Relaxed crystal structures

ReBe22 (Fd-3m), relaxed in r2SCAN:
{"group": "Fd-3m", "origin": 2, "cell": {"a": 11.485}, "sites": [["Re", "8a", 0.125, 0.125, 0.125], ["Be", "16c", 0, 0, 0], ["Be", "16d", 0.5, 0.5, 0.5], ["Be", "48f", 0.4898, 0.125, 0.125], ["Be", "96g", 0.0596, 0.0596, 0.3243]]}

MoBe22 (Fd-3m), relaxed in r2SCAN:
{"group": "Fd-3m", "origin": 2, "cell": {"a": 11.557}, "sites": [["Mo", "8a", 0.125, 0.125, 0.125], ["Be", "16c", 0, 0, 0], ["Be", "16d", 0.5, 0.5, 0.5], ["Be", "48f", 0.4903, 0.125, 0.125], ["Be", "96g", 0.0597, 0.0597, 0.3241]]}

MoCo2Be20 (Fd-3m), relaxed in r2SCAN:
{"group": "Fd-3m", "origin": 2, "cell": {"a": 11.706}, "sites": [["Mo", "8a", 0.125, 0.125, 0.125], ["Be", "16c", 0, 0, 0], ["Co", "16d", 0.5, 0.5, 0.5], ["Be", "48f", 0.4902, 0.125, 0.125], ["Be", "96g", 0.0589, 0.0589, 0.3254]]}

MoCr2Co2Be18 (Fd-3m), relaxed in r2SCAN:
{"group": "Fd-3m", "origin": 2, "cell": {"a": 11.902}, "sites": [["Mo", "8a", 0.125, 0.125, 0.125], ["Cr", "16c", 0, 0, 0], ["Co", "16d", 0.5, 0.5, 0.5], ["Be", "48f", 0.4893, 0.125, 0.125], ["Be", "96g", 0.0579, 0.0579, 0.3285]]}

MoCr2Co2Be18 (Fd-3m), no spin, relaxed in r2SCAN:
{"group": "Fd-3m", "origin": 2, "cell": {"a": 11.812}, "sites": [["Mo", "8a", 0.125, 0.125, 0.125], ["Cr", "16c", 0, 0, 0], ["Co", "16d", 0.5, 0.5, 0.5], ["Be", "48f", 0.4888, 0.125, 0.125], ["Be", "96g", 0.0587, 0.0587, 0.3284]]}

ReBe16B6 (Fd-3m), relaxed in PBEsol:
{"group": "Fd-3m", "origin": 2, "cell": {"a": 11.119}, "sites": [["Re", "8a", 0.125, 0.125, 0.125], ["Be", "16c", 0, 0, 0], ["Be", "16d", 0.5, 0.5, 0.5], ["B", "48f", 0.4792, 0.125, 0.125], ["Be", "96g", 0.0561, 0.0561, 0.3302]]}

VCo6Be16 (Fd-3m), relaxed in r2SCAN:
{"group": "Fd-3m", "origin": 2, "cell": {"a": 11.865}, "sites": [["V", "8a", 0.125, 0.125, 0.125], ["Be", "16c", 0, 0, 0], ["Be", "16d", 0.5, 0.5, 0.5], ["Co", "48f", 0.4818, 0.125, 0.125], ["Be", "96g", 0.0611, 0.0611, 0.318]]}

VCo6Be16 (Fd-3m), no spin, relaxed in r2SCAN:
{"group": "Fd-3m", "origin": 2, "cell": {"a": 11.816}, "sites": [["V", "8a", 0.125, 0.125, 0.125], ["Be", "16c", 0, 0, 0], ["Be", "16d", 0.5, 0.5, 0.5], ["Co", "48f", 0.4806, 0.125, 0.125], ["Be", "96g", 0.0603, 0.0603, 0.3199]]}

V2MoFe2Be18 (Fd-3m), relaxed in r2SCAN:
{"group": "Fd-3m", "origin": 2, "cell": {"a": 12.025}, "sites": [["Mo", "8a", 0.125, 0.125, 0.125], ["V", "16c", 0, 0, 0], ["Fe", "16d", 0.5, 0.5, 0.5], ["Be", "48f", 0.4894, 0.125, 0.125], ["Be", "96g", 0.0576, 0.0576, 0.3293]]}

MoFe2Co2Be18 (Fd-3m), relaxed in r2SCAN:
{"group": "Fd-3m", "origin": 2, "cell": {"a": 11.798}, "sites": [["Mo", "8a", 0.125, 0.125, 0.125], ["Fe", "16c", 0, 0, 0], ["Co", "16d", 0.5, 0.5, 0.5], ["Be", "48f", 0.4898, 0.125, 0.125], ["Be", "96g", 0.0587, 0.0587, 0.327]]}

MoRu2Be20 (Fd-3m), relaxed in r2SCAN:
{"group": "Fd-3m", "origin": 2, "cell": {"a": 12.079}, "sites": [["Mo", "8a", 0.125, 0.125, 0.125], ["Be", "16c", 0, 0, 0], ["Ru", "16d", 0.5, 0.5, 0.5], ["Be", "48f", 0.4882, 0.125, 0.125], ["Be", "96g", 0.06, 0.06, 0.3222]]}

ReBe20B2 (Fd-3m), relaxed in r2SCAN:
{"group": "Fd-3m", "origin": 2, "cell": {"a": 11.316}, "sites": [["Re", "8a", 0.125, 0.125, 0.125], ["Be", "16c", 0, 0, 0], ["B", "16d", 0.5, 0.5, 0.5], ["Be", "48f", 0.4892, 0.125, 0.125], ["Be", "96g", 0.059, 0.059, 0.3252]]}

ReCo2Be20 (Fd-3m), relaxed in r2SCAN:
{"group": "Fd-3m", "origin": 2, "cell": {"a": 11.643}, "sites": [["Re", "8a", 0.125, 0.125, 0.125], ["Be", "16c", 0, 0, 0], ["Co", "16d", 0.5, 0.5, 0.5], ["Be", "48f", 0.4899, 0.125, 0.125], ["Be", "96g", 0.0591, 0.0591, 0.3248]]}

Mo3Co2Be18 (Fd-3m), relaxed in r2SCAN:
{"group": "Fd-3m", "origin": 2, "cell": {"a": 11.993}, "sites": [["Mo", "8a", 0.125, 0.125, 0.125], ["Mo", "16c", 0, 0, 0], ["Co", "16d", 0.5, 0.5, 0.5], ["Be", "48f", 0.489, 0.125, 0.125], ["Be", "96g", 0.0573, 0.0573, 0.3312]]}

ReFe2Be20 (Fd-3m), relaxed in r2SCAN:
{"group": "Fd-3m", "origin": 2, "cell": {"a": 11.677}, "sites": [["Re", "8a", 0.125, 0.125, 0.125], ["Be", "16c", 0, 0, 0], ["Fe", "16d", 0.5, 0.5, 0.5], ["Be", "48f", 0.4907, 0.125, 0.125], ["Be", "96g", 0.0588, 0.0588, 0.3255]]}

WBe22 (Fd-3m), relaxed in r2SCAN:
{"group": "Fd-3m", "origin": 2, "cell": {"a": 11.554}, "sites": [["W", "8a", 0.125, 0.125, 0.125], ["Be", "16c", 0, 0, 0], ["Be", "16d", 0.5, 0.5, 0.5], ["Be", "48f", 0.4904, 0.125, 0.125], ["Be", "96g", 0.0598, 0.0598, 0.3239]]}
